Relaxed surfaces of ZnInTeAs (Cc)

Miller indices refer to the conventional cell with roughly a = 8.6 Å, b = 8.6 Å, c = 7.5 Å, beta = 125.3°. A slab's termination, or an adsorbate's site, needn't be the most stable one. Unless it was free, the lattice is the bulk crystal's, which may come from another functional.

A (010) slab (6 As, 6 In, 6 Te and 6 Zn atoms), relaxed in r2SCAN+rVV10:
24
Lattice="7.4301 0 0 -2.465 7.0354 0 0 0 25.3831" pbc="T T F"
As 2.459 6.232 6.971
Te -0.052 2.617 7.157
Zn 6.983 0.112 7.78
In 2.387 3.821 7.907
In 3.842 0.096 9.171
Te -1.231 6.007 9.438
Zn 6.25 3.281 9.473
As 3.894 2.653 9.642
As 0.136 2.672 11.441
Zn 2.48 3.317 11.53
Te 2.486 6.031 11.631
In 0.152 0.103 11.852
In -1.081 3.62 13.531
Te 3.718 2.513 13.752
As -1.096 6.19 13.942
Zn 1.247 6.834 13.853
As 2.662 6.171 15.741
Te 0.001 2.489 15.945
Zn 5.017 6.799 15.91
In 2.609 3.614 16.212
In 3.619 0.304 17.476
Zn 5.751 3.63 17.604
Te -1.284 6.134 18.226
As 3.691 2.714 18.412

A (010) slab (6 As, 6 In, 6 Te and 6 Zn atoms), relaxed in r2SCAN+rVV10:
24
Lattice="7.4301 0 0 -2.465 7.0354 0 0 0 25.4617" pbc="T T F"
As 3.72 2.864 7.054
Te -1.302 6.034 7.18
In 3.491 0.442 7.743
Zn 5.851 3.434 7.955
Zn 2.505 3.322 9.119
As 0.161 2.657 9.401
In 0.161 0.059 9.629
Te 2.495 5.991 9.617
Te 3.737 2.523 11.496
In -1.023 3.59 11.54
As -1.109 6.187 11.763
Zn 1.211 6.877 11.849
Zn 4.926 6.877 13.612
As 2.606 6.187 13.699
In 2.692 3.59 13.921
Te 0.022 2.523 13.966
In 3.876 0.059 15.833
Te -1.22 5.991 15.845
As 3.876 2.657 16.061
Zn 6.22 3.322 16.342
Zn 2.136 3.434 17.506
In 7.206 0.442 17.719
Te 2.413 6.034 18.281
As 0.005 2.864 18.407

A (221) slab (10 As, 10 In, 10 Te and 10 Zn atoms), relaxed in r2SCAN+rVV10 with the first 8 atoms held:
40
Lattice="6.0873 0 0 0.0366 17.2152 0 0 0 23.2509" pbc="T T F"
Te 3.845 2.756 11.528
Zn 5.372 9.278 11.463
Zn 5.564 4.832 11.605
Te 3.954 6.988 11.598
In 5.118 13.432 11.606
As 3.684 15.598 11.596
As 3.866 11.158 11.731
In 5.347 0.338 11.788
As 3.535 2.702 7.055
Te 3.811 7.029 7.1
Te 3.787 11.303 7.127
As 3.548 15.497 7.117
In 4.693 0.471 7.706
Zn 4.851 13.635 7.768
In 5.036 4.583 7.917
Zn 5.078 9.193 7.883
Zn 2.366 2.785 9.211
Te 0.88 0.537 9.441
In 2.107 6.968 9.389
Te 0.825 13.555 9.403
Zn 2.635 15.624 9.363
As 0.709 9.149 9.51
As 0.877 4.688 9.607
In 2.366 11.159 9.569
As 0.654 4.818 13.725
Te 0.833 9.193 13.683
Te 0.972 13.429 13.733
Zn 2.418 15.745 13.686
In 2.121 2.679 13.849
Zn 2.602 11.229 13.825
As 0.842 0.405 13.861
In 2.344 6.765 14.006
Zn 5.08 0.568 15.341
Zn 5.002 4.971 15.354
In 4.762 9.051 15.51
In 4.889 13.251 15.476
Te 3.827 2.704 16.106
As 3.487 11.223 16.13
Te 3.706 15.692 16.051
As 3.716 6.808 16.227

A (20-1) slab (6 As, 6 In, 6 Te and 6 Zn atoms), relaxed in r2SCAN+rVV10 with the first 8 atoms held:
24
Lattice="7.4411 0 0 -2.464 7.0213 0 0 0 25.4369" pbc="T T F"
Zn -0.709 4.284 11.475
Te 1.814 5.221 11.535
As -0.556 1.879 11.737
In 4.427 1.041 11.809
Zn 0.682 1.01 13.628
Te -1.831 5.341 13.688
As 3.001 1.662 13.89
In 2.978 4.259 13.961
As 2.065 5.199 7.046
Te -0.588 1.69 7.157
Zn 4.628 0.418 7.794
In -0.205 4.429 7.914
Zn 3.112 4.566 9.14
Te 3.122 1.845 9.409
In 0.482 0.761 9.612
As 5.441 5.177 9.608
Te 6.7 1.718 15.813
Zn 4.131 0.837 15.879
As 1.896 5.428 16.035
In -0.55 4.534 16.162
Zn 3.456 4.403 17.522
In 0.913 0.488 17.708
Te 3.262 1.836 18.221
As 5.602 5.063 18.396

A (11-1) slab (6 As, 6 In, 6 Te and 6 Zn atoms), relaxed in r2SCAN+rVV10 with the first 10 atoms held:
24
Lattice="6.0873 0 0 -3.0301 6.7841 0 0 0 29.9163" pbc="T T F"
Zn -0.749 2.283 11.852
Te 0.784 4.359 12.617
In -1.006 6.443 13.402
Te 3.921 1.691 14.069
In 2.287 3.845 14.994
As -2.258 5.846 15.599
Zn 5.531 1.019 16.118
As 0.587 3.048 16.789
Zn -0.752 5 17.299
Te 3.811 0.292 18.064
Te 0.862 1.605 7.099
In -0.452 3.482 8.536
Te 1.042 5.826 8.459
In 2.322 1.052 9.407
As 3.742 3.121 10.231
Zn 2.495 5.189 10.589
As 0.643 0.368 11.338
In 2.02 2.359 18.817
Te 3.919 4.421 19.593
In 2.18 6.543 20.478
As 0.678 1.829 21.026
Zn -0.202 4.085 21.35
Zn 2.337 0.525 22.014
As 0.902 5.758 22.632
